Relaxed point defects in Zr5Ge4 (P63/mcm)

Each is one defect in a periodic cell, named by the atoms that it adds and removes. Nearby atoms may have rearranged, and its site needn't be the most stable one. Unless it was free, the lattice is the bulk crystal's, which may come from another functional.

One interstitial O atom (Ge24OZr30), relaxed in r2SCAN with the lattice free:
55
Lattice="8.3516 -0.0112 5.7326 -4.1836 7.2318 5.7298 -4.1793 -7.2468 5.7519" pbc="T T T"
Ge 0.005 -0.012 2.829
Zr -3.019 -5.277 4.32
Ge -1.619 -2.839 4.291
Zr 1.142 -1.959 4.293
Zr -2.239 0.008 4.273
Ge 3.275 -0.011 4.297
Zr 6.092 -0.009 4.295
Zr 1.112 1.927 4.27
Ge -1.641 2.835 4.289
Zr -3.057 5.285 4.294
Ge -4.173 -7.24 5.748
Zr 0.015 -4.824 5.746
Ge 0.016 0.009 5.734
Zr -0.064 4.795 5.778
Ge -3.333 0.121 6.954
Zr -1.13 -1.946 7.128
Ge -2.522 -4.435 7.165
Ge 1.645 -2.843 7.171
Zr 2.297 -0.013 7.153
Ge 5.099 -0.018 7.176
Zr -1.137 1.945 7.18
Ge 1.656 2.822 7.168
Ge -2.562 4.399 7.185
Zr 0.015 -4.858 8.629
Zr -4.198 -2.428 8.623
Zr 4.19 -2.422 8.594
Ge 0.062 -0.006 8.62
Zr -4.176 2.385 8.596
Zr 4.192 2.41 8.578
Zr 0 4.825 8.607
O -2.251 -1.758 8.893
Ge 2.571 -4.432 10.024
Zr -2.276 0.019 10.028
Ge 3.299 0.009 10.039
Zr 1.151 1.971 10.033
Ge -1.632 2.842 10.032
Ge 2.541 4.412 10.006
Zr 1.209 -1.974 10.062
Ge -5.082 -0.013 10.062
Ge -1.676 -3.003 10.36
Ge 0.002 -0.018 11.437
Zr 4.16 2.466 11.436
Zr 0.065 -4.884 11.48
Zr 4.176 -2.433 11.466
Zr 0.012 4.814 11.462
Zr 3.042 -5.291 12.895
Ge 1.642 -2.84 12.906
Zr -1.137 -1.952 12.925
Zr -6.085 -0.018 12.909
Ge -3.279 -0.003 12.906
Zr 2.258 -0.016 12.911
Zr -1.13 1.947 12.892
Ge 1.631 2.812 12.901
Zr 3.033 5.254 12.878
Ge -0.002 0.001 14.345
